Relaxed surfaces of InCr4Se8 (F-43m)

Miller indices refer to the conventional cell with roughly a = 10.6 Å. A slab's termination, or an adsorbate's site, needn't be the most stable one. Unless it was free, the lattice is the bulk crystal's, which may come from another functional.

A (100) slab with H added as an adsorbate (8 Cr, 1 H, 2 In and 16 Se atoms, net moment 23 μB), relaxed in r2SCAN with the first 13 atoms held:
27
Lattice="7.4986 0 0 0 7.4986 0 0 0 22.6028" pbc="T T F"
Se 2.171 0 5.824
Se 5.328 0 5.824
Se 2.064 3.749 6.212
Se 5.434 3.749 6.212
Cr 3.749 1.904 6.43
Cr 3.749 5.594 6.43
In 0 0 7.217
Cr 1.975 3.749 8.717
Cr 5.523 3.749 8.717
Se 3.749 1.982 8.808
Se 0 2.076 8.838
Se 0 5.423 8.838
Se 3.749 5.517 8.808
Se 1.67 3.752 11.272
Se 5.829 3.752 11.272
Cr 0 5.726 11.349
Cr 0 1.761 11.383
Se 1.759 7.494 11.362
Se 5.74 7.494 11.362
In 3.749 3.783 12.837
Cr 1.938 0.007 13.785
Cr 5.56 0.007 13.785
Se 0 1.619 13.921
Se 0 5.847 13.929
Se 3.749 1.628 14.3
H 0 4.4 14.261
Se 3.749 5.853 14.392

A (100) slab with H added as an adsorbate (8 Cr, 1 H, 2 In and 16 Se atoms, net moment 23 μB), relaxed in r2SCAN with the first 13 atoms held:
27
Lattice="7.4986 0 0 0 7.4986 0 0 0 22.6028" pbc="T T F"
Se 2.171 0 5.824
Se 5.328 0 5.824
Se 2.064 3.749 6.212
Se 5.434 3.749 6.212
Cr 3.749 1.904 6.43
Cr 3.749 5.594 6.43
In 0 0 7.217
Cr 1.975 3.749 8.717
Cr 5.523 3.749 8.717
Se 3.749 1.982 8.808
Se 0 2.076 8.838
Se 0 5.423 8.838
Se 3.749 5.517 8.808
Se 1.665 3.752 11.259
Se 5.833 3.752 11.259
Se 1.752 0.018 11.405
Se 5.746 0.018 11.405
Cr 0 1.794 11.372
Cr 0 5.752 11.407
In 3.749 3.468 12.754
Cr 1.762 0.074 13.832
Cr 5.737 0.074 13.832
Se 0 1.779 13.922
Se 0 5.843 13.961
Se 3.749 5.831 14.055
Se 3.749 1.593 14.457
H 3.749 5.322 15.433

A (100) slab with CH3 added as an adsorbate (1 C, 8 Cr, 3 H, 2 In and 16 Se atoms, net moment 23 μB), relaxed in r2SCAN with the first 13 atoms held:
30
Lattice="7.4986 0 0 0 7.4986 0 0 0 22.6028" pbc="T T F"
Se 2.171 0 5.824
Se 5.328 0 5.824
Se 2.064 3.749 6.212
Se 5.434 3.749 6.212
Cr 3.749 1.904 6.43
Cr 3.749 5.594 6.43
In 0 0 7.217
Cr 1.975 3.749 8.717
Cr 5.523 3.749 8.717
Se 3.749 1.982 8.808
Se 0 2.076 8.838
Se 0 5.423 8.838
Se 3.749 5.517 8.808
Se 1.664 3.748 11.259
Se 5.834 3.748 11.259
Cr 0 1.752 11.403
Cr 0 5.709 11.371
Se 1.752 7.485 11.392
Se 5.746 7.486 11.394
In 3.749 3.98 12.762
Cr 1.769 7.425 13.814
Cr 5.731 7.425 13.816
Se 0 5.72 13.923
Se 0.001 1.655 13.965
Se 3.749 1.643 14.081
Se 3.75 5.894 14.442
C 3.741 2.26 15.948
H 2.843 2.851 16.101
H 4.634 2.857 16.107
H 3.742 1.38 16.585

A (100) slab with CH3 added as an adsorbate (1 C, 8 Cr, 3 H, 2 In and 16 Se atoms, net moment 23 μB), relaxed in r2SCAN with the first 13 atoms held:
30
Lattice="7.4986 0 0 0 7.4986 0 0 0 22.6028" pbc="T T F"
Se 2.171 0 5.824
Se 5.328 0 5.824
Se 2.064 3.749 6.212
Se 5.434 3.749 6.212
Cr 3.749 1.904 6.43
Cr 3.749 5.594 6.43
In 0 0 7.217
Cr 1.975 3.749 8.717
Cr 5.523 3.749 8.717
Se 3.749 1.982 8.808
Se 0 2.076 8.838
Se 0 5.423 8.838
Se 3.749 5.517 8.808
Se 1.684 3.755 11.27
Se 5.814 3.755 11.27
Se 1.743 0.025 11.395
Se 5.754 0.025 11.395
Cr -0.001 1.83 11.351
Cr 0 5.742 11.373
In 3.749 3.613 12.865
Cr 1.905 7.362 13.816
Cr 5.593 7.361 13.815
Se 7.498 1.506 13.927
Se 0 5.746 13.893
Se 3.749 5.746 14.348
Se 3.749 1.531 14.407
H 0.889 3.33 15.42
H 6.599 3.33 15.413
C 7.493 2.718 15.466
H 7.49 2.084 16.348

A (100) slab (8 Cr, 2 In and 16 Se atoms, net moment 22 μB), relaxed in r2SCAN with the first 13 atoms held:
26
Lattice="7.4986 0 0 0 7.4986 0 0 0 22.6028" pbc="T T F"
Se 2.171 0 5.824
Se 5.328 0 5.824
Se 2.064 3.749 6.212
Se 5.434 3.749 6.212
Cr 3.749 1.904 6.43
Cr 3.749 5.594 6.43
In 0 0 7.217
Cr 1.975 3.749 8.717
Cr 5.523 3.749 8.717
Se 3.749 1.982 8.808
Se 0 2.076 8.838
Se 0 5.423 8.838
Se 3.749 5.517 8.808
Se 1.767 0.001 11.293
Se 5.731 0.001 11.293
Se 1.671 3.75 11.264
Se 5.828 3.75 11.264
Cr 0 1.774 11.386
Cr 0 5.727 11.385
In 3.749 3.752 12.878
Cr 1.848 0.002 13.672
Cr 5.651 0.002 13.672
Se 0 1.685 13.889
Se 0 5.816 13.889
Se 3.749 1.581 14.279
Se 3.749 5.921 14.281
